Relaxed structures from a DFT study of an O dangling bond (backed by one Hf) near the interface of amorphous HfO2 on monolayer MoS2

They can include metastable forms and reference structures, such as a clean host or a free molecule. Learned potentials proposed many of the starting structures, and made any amorphous part.

A periodic cell (H7Hf46Mo16O96S32, net moment 1 μB), relaxed in HSE06+D3(BJ):
197
Lattice="12.6898 0 0 0 10.9897 0 0 0 19.6023" pbc="T T T"
S 7.622 1.307 1.545
S 6.032 4.049 1.543
S 1.292 6.799 1.547
S 7.624 6.806 1.546
S 10.81 6.792 1.533
S 12.407 9.557 1.532
S 1.286 1.303 1.56
S 4.447 1.306 1.559
S 10.811 1.315 1.576
S 2.863 4.044 1.575
S 9.23 4.049 1.555
S 12.4 4.046 1.555
S 4.433 6.815 1.574
S 2.881 9.56 1.553
S 6.035 9.552 1.573
S 9.215 9.568 1.573
Mo 2.866 0.392 3.104
Mo 6.038 0.394 3.096
Mo 9.207 0.405 3.095
Mo 12.396 0.38 3.095
Mo 1.284 3.13 3.11
Mo 4.459 3.136 3.098
Mo 7.626 3.143 3.075
Mo 10.813 3.151 3.105
Mo 2.868 5.882 3.099
Mo 6.039 5.884 3.077
Mo 9.214 5.889 3.076
Mo 12.397 5.886 3.08
Mo 1.294 8.63 3.078
Mo 4.455 8.64 3.105
Mo 7.617 8.629 3.091
Mo 10.823 8.627 3.062
S 1.271 1.29 4.633
S 4.456 1.308 4.639
S 7.617 1.322 4.628
S 10.795 1.308 4.634
S 2.882 4.053 4.643
S 6.049 4.061 4.616
S 9.208 4.066 4.621
S 12.396 4.075 4.634
S 1.289 6.803 4.627
S 4.465 6.797 4.625
S 7.622 6.796 4.622
S 10.799 6.802 4.601
S 2.864 9.545 4.637
S 9.225 9.526 4.583
S 12.402 9.525 4.602
S 6.044 9.552 4.644
H 9.105 10.136 6.643
H 11.331 7.356 6.987
O 2.508 1.903 7.132
H 9.008 3.384 7.128
O 11.977 10.652 7.281
O 9.222 10.786 7.341
O 12.165 2.569 7.363
O 12.201 7.464 7.38
Hf 10.829 1.186 7.548
O 3.521 6.755 7.483
O 1.706 4.798 7.643
O 5.341 3.671 7.658
O 4.324 9.738 7.836
O 8.957 2.843 7.928
O 1.925 9.739 7.999
Hf 3.847 4.896 8.21
O 5.802 6.017 8.173
Hf 3.129 0.454 8.3
O 5.202 1.01 8.258
Hf 1.218 2.869 8.261
O 11.108 4.972 8.408
Hf 12.679 9.253 8.435
O 7.555 8.899 8.463
Hf 6.588 2.53 8.616
Hf 0.191 5.807 8.588
Hf 3.256 8.205 8.698
Hf 5.985 10.145 8.875
O 1.3 7.514 9.118
O 7.516 0.617 9.226
O 1.156 1.171 9.307
O 10.498 0.703 9.43
O 3.119 3.296 9.449
O 9.097 6.436 9.352
Hf 7.153 6.975 9.384
O 10.712 8.836 9.387
Hf 9.096 10.048 9.367
Hf 9.614 4.403 9.596
O 7.451 4.506 9.554
O 5.302 8.1 9.645
O 0.775 4.243 10.02
O 3.626 5.702 10.081
O 3.194 0.125 10.306
O 12.184 6.538 10.434
O 0.459 9.703 10.372
O 5.976 2.554 10.49
O 11.154 3.225 10.575
O 8.435 8.531 10.828
O 5.82 10.583 10.802
O 8.582 2.675 10.927
Hf 10.215 7.362 10.903
O 3.066 8.272 10.864
Hf 1.191 0.52 11.181
O 6.545 6.295 11.197
Hf 0.882 7.908 11.22
Hf 10.332 1.587 11.282
Hf 2.749 4.071 11.266
O 8.894 10.933 11.284
Hf 7.128 1.079 11.399
O 10.232 5.359 11.359
Hf 4.591 6.893 11.413
Hf 6.81 4.186 11.539
Hf 12.182 4.714 11.637
Hf 4.049 10.161 11.847
O 1.795 2.336 12.048
O 1.477 5.615 11.955
O 11.625 8.264 12.099
O 12.059 0.793 12.175
O 4.829 4.49 12.155
O 5.265 8.598 12.483
O 2.1 10.293 12.511
Hf 8.274 9.335 12.743
O 4.552 0.605 13.048
O 6.848 2.486 12.984
O 8.168 4.718 13.02
O 9.28 7.436 12.978
O 1.479 7.953 13.083
O 7.175 10.94 13.173
O 9.812 1.743 13.253
O 12.336 3.638 13.346
O 3.753 6.634 13.277
O 9.966 9.873 13.5
O 2.753 4.108 13.587
O 12.185 6.203 13.674
Hf 1.764 6.13 14.014
Hf 11.054 8.003 14.039
Hf 11.195 0.41 14.11
Hf 1.347 2.652 14.11
O 6.018 6.038 14.221
Hf 8.548 3.069 14.252
Hf 5.899 0.933 14.416
Hf 4.594 4.576 14.395
Hf 8.067 6.332 14.387
Hf 5.089 7.874 14.367
O 7.232 8.375 14.404
Hf 1.612 9.511 14.4
O 12.261 9.65 14.517
O 1.722 0.594 14.663
O 3.558 9.137 14.863
O 4.801 2.591 15.065
O 10.013 6.247 15.137
Hf 11.571 4.839 15.186
O 12.463 1.813 15.314
O 0.931 4.597 15.309
O 10.2 3.325 15.421
O 1.347 7.585 15.41
O 7.535 1.848 15.497
O 7.845 4.587 15.498
O 3.364 5.773 15.534
O 5.731 10.306 15.606
O 10.205 0.591 15.784
O 9.98 8.765 15.868
O 2.29 2.656 16.073
O 5.253 7.854 16.402
O 11.996 6.553 16.482
O 7.862 6.994 16.479
O 5.299 4.558 16.585
Hf 7.089 8.962 16.604
Hf 1.312 0.777 16.699
O 1.653 9.729 16.659
Hf 3.892 9.552 16.862
Hf 11.252 2.127 17.008
Hf 4.26 2.534 17.042
O 11.85 4.105 17.149
Hf 10.185 7.172 17.114
O 8.101 10.59 17.134
O 3.366 0.59 17.26
Hf 1.245 4.032 17.274
Hf 7.213 5.122 17.311
Hf 0.834 7.765 17.272
Hf 10.286 10.242 17.324
O 12.092 0.183 17.388
Hf 7.773 1.617 17.462
Hf 3.807 6.016 17.465
O 5.822 1.611 17.85
O 3.063 7.954 17.816
O 1.64 5.956 17.881
O 11.622 8.522 17.936
O 0.584 2.259 17.988
O 3.265 4.027 18.048
O 7.83 3.487 18.126
O 5.655 9.587 18.125
O 9.764 1.333 18.161
O 9.18 5.708 18.223
O 8.976 8.584 18.242
H 5.816 10.498 18.411
O 5.685 6.098 18.528
H 9.552 4.919 18.622
H 5.855 6.842 19.108
H 8.881 8.506 19.193

A periodic cell (H7Hf46Mo16O96S32, charge -1), relaxed in HSE06+D3(BJ):
197
Lattice="12.6898 0 0 0 10.9897 0 0 0 19.6023" pbc="T T T"
S 10.831 6.816 1.537
S 12.428 9.581 1.536
S 1.308 1.329 1.567
S 4.468 1.333 1.569
S 7.641 1.333 1.555
S 10.83 1.341 1.58
S 2.886 4.071 1.586
S 6.052 4.074 1.551
S 9.249 4.072 1.561
S 12.422 4.07 1.562
S 1.315 6.822 1.555
S 4.454 6.841 1.583
S 7.643 6.832 1.551
S 2.903 9.585 1.562
S 6.055 9.58 1.582
S 9.236 9.596 1.577
Mo 2.887 0.418 3.112
Mo 6.059 0.42 3.107
Mo 9.229 0.43 3.102
Mo 12.415 0.405 3.098
Mo 1.304 3.155 3.118
Mo 4.48 3.162 3.108
Mo 7.646 3.169 3.084
Mo 10.833 3.174 3.11
Mo 2.889 5.909 3.111
Mo 6.059 5.91 3.084
Mo 9.234 5.914 3.079
Mo 12.418 5.91 3.087
Mo 1.314 8.654 3.085
Mo 4.476 8.665 3.115
Mo 7.639 8.655 3.097
Mo 10.843 8.652 3.066
S 1.287 1.313 4.638
S 4.476 1.334 4.65
S 7.639 1.347 4.638
S 10.818 1.333 4.642
S 6.071 4.09 4.625
S 9.229 4.093 4.627
S 12.415 4.099 4.642
S 1.308 6.828 4.636
S 4.487 6.822 4.636
S 7.644 6.821 4.628
S 10.818 6.827 4.604
S 2.883 9.57 4.646
S 9.248 9.552 4.59
S 12.421 9.55 4.607
S 2.902 4.078 4.654
S 6.066 9.577 4.653
H 9.154 10.157 6.658
H 11.302 7.343 7.011
O 2.532 1.85 7.089
H 9.163 3.364 7.13
O 11.976 10.641 7.28
O 12.221 2.556 7.362
O 3.427 6.771 7.417
O 12.19 7.455 7.359
O 9.241 10.812 7.354
Hf 10.859 1.208 7.598
O 5.328 3.563 7.572
O 1.646 4.806 7.587
O 4.314 9.7 7.825
O 9.107 2.798 7.911
O 1.908 9.706 7.995
Hf 1.302 2.891 8.214
Hf 4.029 4.997 8.168
O 5.821 6.026 8.177
Hf 3.115 0.411 8.289
O 5.163 0.966 8.301
O 11.091 4.976 8.395
O 7.53 8.922 8.449
Hf 12.657 9.236 8.433
Hf 6.548 2.513 8.623
Hf 0.186 5.794 8.561
Hf 3.239 8.172 8.696
Hf 5.953 10.129 8.911
O 1.275 7.504 9.126
O 7.508 0.615 9.24
O 1.202 1.191 9.302
Hf 7.042 6.969 9.262
O 3.165 3.349 9.395
O 9.02 6.383 9.36
O 10.686 8.803 9.355
Hf 9.083 10.05 9.375
O 10.527 0.676 9.466
O 7.475 4.312 9.539
Hf 9.603 4.38 9.582
O 5.26 8.165 9.71
O 0.795 4.232 10.014
O 3.615 5.751 10.044
O 3.191 0.08 10.302
O 12.162 6.518 10.427
O 0.435 9.7 10.37
O 5.941 2.522 10.516
O 11.159 3.205 10.568
O 8.459 8.562 10.836
O 5.822 10.587 10.844
Hf 10.168 7.332 10.865
O 3.031 8.255 10.895
O 8.592 2.643 11.017
O 6.52 6.24 11.116
Hf 1.197 0.51 11.167
Hf 2.724 4.076 11.194
Hf 0.858 7.891 11.214
Hf 10.336 1.576 11.309
O 8.898 10.935 11.3
Hf 7.13 1.076 11.417
O 10.219 5.333 11.355
Hf 4.592 6.877 11.408
Hf 6.805 4.165 11.513
Hf 12.173 4.705 11.615
Hf 4.042 10.119 11.841
O 1.463 5.625 11.94
O 1.801 2.336 12.028
O 4.809 4.497 12.139
O 11.587 8.241 12.084
O 12.075 0.788 12.203
O 5.274 8.572 12.497
O 2.091 10.288 12.514
Hf 8.272 9.33 12.741
O 6.815 2.478 13.009
O 8.148 4.708 13.023
O 9.25 7.421 12.979
O 4.522 0.547 13.086
O 1.443 7.947 13.087
O 7.179 10.936 13.195
O 9.825 1.725 13.289
O 12.331 3.635 13.338
O 3.738 6.626 13.281
O 9.965 9.862 13.508
O 2.731 4.108 13.579
O 12.176 6.195 13.678
Hf 1.752 6.119 14.001
Hf 11.04 7.988 14.017
Hf 11.202 0.391 14.122
Hf 1.336 2.647 14.089
Hf 8.535 3.056 14.246
O 6.008 6.022 14.214
Hf 5.881 0.92 14.415
Hf 4.577 4.559 14.357
Hf 8.054 6.319 14.386
Hf 5.074 7.851 14.37
O 7.219 8.364 14.418
Hf 1.606 9.502 14.395
O 12.253 9.62 14.531
O 1.702 0.585 14.661
O 3.551 9.125 14.868
O 4.788 2.589 15.057
O 10.004 6.241 15.136
Hf 11.562 4.83 15.183
O 12.454 1.813 15.316
O 0.921 4.59 15.306
O 10.188 3.322 15.429
O 1.359 7.569 15.413
O 7.53 1.84 15.506
O 7.843 4.574 15.504
O 3.365 5.754 15.529
O 5.723 10.302 15.63
O 10.202 0.578 15.795
O 9.952 8.761 15.88
O 2.284 2.649 16.066
O 5.248 7.839 16.407
O 11.991 6.544 16.483
O 7.853 6.98 16.487
O 5.299 4.541 16.6
Hf 7.087 8.95 16.596
Hf 1.308 0.773 16.694
O 1.65 9.723 16.662
Hf 3.89 9.547 16.862
Hf 11.245 2.12 17.007
Hf 4.256 2.537 17.034
Hf 10.178 7.165 17.109
O 11.844 4.098 17.151
O 8.092 10.578 17.16
O 3.362 0.584 17.257
Hf 1.24 4.025 17.265
Hf 7.205 5.108 17.312
Hf 0.833 7.756 17.266
Hf 10.281 10.232 17.333
O 12.089 0.178 17.394
Hf 7.765 1.609 17.464
Hf 3.805 6.007 17.456
O 3.06 7.946 17.818
O 5.814 1.613 17.852
O 1.637 5.948 17.879
O 11.619 8.517 17.933
O 0.583 2.254 17.988
O 3.256 4.019 18.048
O 7.827 3.478 18.138
O 5.65 9.556 18.138
O 9.759 1.329 18.168
O 9.181 5.701 18.227
O 8.979 8.568 18.259
H 5.822 10.461 18.433
O 5.678 6.098 18.536
H 9.556 4.906 18.612
H 5.846 6.88 19.064
H 8.88 8.463 19.206

A periodic cell (H7Hf46Mo16O96S32, charge +2, net moment 1 μB), relaxed in HSE06+D3(BJ):
197
Lattice="12.6898 0 0 0 10.9897 0 0 0 19.6023" pbc="T T T"
S 6.002 4.084 1.55
S 7.591 6.838 1.55
S 10.773 6.826 1.536
S 12.37 9.589 1.534
S 1.253 1.333 1.565
S 4.416 1.339 1.565
S 7.591 1.344 1.551
S 10.776 1.349 1.579
S 2.832 4.074 1.581
S 9.193 4.085 1.559
S 12.364 4.077 1.558
S 1.258 6.825 1.552
S 4.406 6.839 1.577
S 2.847 9.588 1.558
S 6.004 9.587 1.576
S 9.181 9.604 1.571
Mo 2.833 0.423 3.105
Mo 6.006 0.428 3.098
Mo 9.173 0.438 3.094
Mo 12.361 0.413 3.096
Mo 1.25 3.159 3.111
Mo 4.427 3.168 3.1
Mo 7.592 3.179 3.079
Mo 10.776 3.186 3.104
Mo 2.836 5.91 3.101
Mo 6.007 5.917 3.082
Mo 9.179 5.924 3.077
Mo 12.358 5.917 3.081
Mo 1.256 8.658 3.078
Mo 4.422 8.668 3.103
Mo 7.586 8.664 3.089
Mo 10.787 8.662 3.061
S 1.24 1.322 4.629
S 4.424 1.339 4.635
S 10.76 1.342 4.628
S 7.587 1.356 4.627
S 2.847 4.078 4.637
S 6.018 4.094 4.619
S 9.175 4.104 4.621
S 12.358 4.105 4.629
S 1.252 6.83 4.62
S 4.43 6.829 4.623
S 7.593 6.834 4.622
S 10.763 6.837 4.597
S 2.832 9.571 4.626
S 6.014 9.584 4.638
S 9.192 9.562 4.582
S 12.365 9.558 4.596
H 9.084 10.159 6.659
H 11.26 7.385 7.03
H 9.089 3.426 7.132
O 2.473 1.953 7.173
O 12.123 2.596 7.313
O 11.916 10.667 7.261
O 9.184 10.835 7.333
O 12.154 7.498 7.363
Hf 10.778 1.232 7.539
O 1.682 4.77 7.615
O 3.757 6.622 7.622
O 5.216 3.664 7.665
O 4.304 9.739 7.796
O 9.04 2.846 7.904
O 1.9 9.724 7.915
O 5.134 1.007 8.221
Hf 3.049 0.444 8.281
Hf 1.111 2.856 8.319
Hf 3.684 4.731 8.28
O 11.055 5.027 8.336
O 7.583 8.993 8.435
Hf 12.654 9.277 8.393
Hf 6.486 2.483 8.567
O 6.833 5.514 8.603
Hf 0.169 5.815 8.572
Hf 3.269 8.188 8.628
Hf 5.961 10.183 8.83
O 1.331 7.497 9.052
O 7.476 0.656 9.203
O 1.071 1.109 9.275
O 10.482 0.736 9.427
O 7.401 4.447 9.385
O 10.696 8.85 9.401
Hf 9.127 10.107 9.365
O 9.115 6.41 9.5
Hf 7.287 7.25 9.541
O 2.988 3.215 9.565
Hf 9.687 4.414 9.584
O 5.343 8.09 9.582
O 0.6 4.263 9.883
O 3.784 5.53 10.18
O 3.169 0.137 10.288
O 0.466 9.702 10.331
O 12.239 6.567 10.443
O 5.959 2.572 10.463
O 11.144 3.213 10.561
O 3.093 8.264 10.756
O 8.441 8.547 10.846
O 5.797 10.578 10.759
O 8.537 2.771 10.882
Hf 10.289 7.354 10.962
Hf 1.174 0.526 11.175
O 6.551 6.251 11.22
Hf 0.921 7.953 11.181
Hf 10.31 1.61 11.297
Hf 4.616 6.956 11.347
O 8.87 10.972 11.27
Hf 7.088 1.074 11.383
Hf 2.973 3.979 11.45
O 10.324 5.349 11.386
Hf 6.842 4.161 11.61
Hf 12.253 4.682 11.64
Hf 4.047 10.209 11.855
O 1.563 5.432 11.955
O 12.038 0.788 12.145
O 1.822 2.299 12.082
O 11.691 8.285 12.128
O 4.922 4.258 12.311
O 5.239 8.622 12.48
O 2.083 10.252 12.473
Hf 8.298 9.34 12.78
O 4.59 0.671 12.998
O 6.907 2.458 12.986
O 8.208 4.701 13.041
O 9.327 7.433 12.978
O 1.563 7.892 13.031
O 3.81 6.556 13.185
O 7.159 10.913 13.151
O 9.817 1.74 13.255
O 12.361 3.593 13.357
O 9.992 9.873 13.503
O 2.82 4.04 13.677
O 12.241 6.172 13.65
Hf 1.815 6.085 13.996
Hf 11.219 0.404 14.112
Hf 1.373 2.611 14.142
Hf 11.105 7.977 14.06
O 6.056 5.999 14.244
Hf 8.578 3.053 14.292
Hf 5.085 7.807 14.344
Hf 5.925 0.92 14.429
Hf 8.098 6.322 14.401
O 7.238 8.357 14.383
Hf 1.636 9.469 14.381
Hf 4.663 4.519 14.481
O 12.291 9.641 14.513
O 1.754 0.554 14.664
O 3.589 9.12 14.836
O 4.833 2.534 15.138
O 10.044 6.211 15.125
Hf 11.612 4.809 15.169
O 12.49 1.775 15.331
O 0.972 4.571 15.318
O 10.233 3.297 15.435
O 1.37 7.559 15.37
O 7.549 1.823 15.513
O 7.863 4.573 15.519
O 3.432 5.825 15.51
O 5.746 10.323 15.627
O 10.226 0.571 15.785
O 10.016 8.737 15.861
O 2.305 2.609 16.107
O 12.025 6.546 16.435
O 5.28 7.851 16.373
O 7.891 6.985 16.477
O 5.317 4.538 16.615
Hf 7.1 8.948 16.592
O 1.678 9.69 16.639
Hf 1.322 0.735 16.707
Hf 3.915 9.523 16.849
Hf 11.272 2.105 17.022
Hf 4.269 2.467 17.101
O 11.872 4.091 17.148
Hf 10.218 7.143 17.108
O 8.124 10.565 17.137
Hf 0.86 7.738 17.247
O 3.375 0.547 17.3
Hf 1.26 3.997 17.288
Hf 7.234 5.114 17.329
Hf 10.305 10.214 17.322
O 12.108 0.149 17.4
Hf 7.788 1.592 17.485
Hf 3.823 5.992 17.469
O 3.092 7.928 17.811
O 5.845 1.574 17.915
O 1.661 5.932 17.869
O 11.66 8.477 17.936
O 0.587 2.227 18.004
O 7.839 3.471 18.139
O 3.282 4.001 18.064
O 5.678 9.539 18.131
O 9.779 1.31 18.173
O 9.204 5.692 18.232
O 9.024 8.561 18.246
H 5.839 10.448 18.424
O 5.7 6.128 18.534
H 9.581 4.889 18.598
H 5.866 6.95 19
H 8.934 8.447 19.193
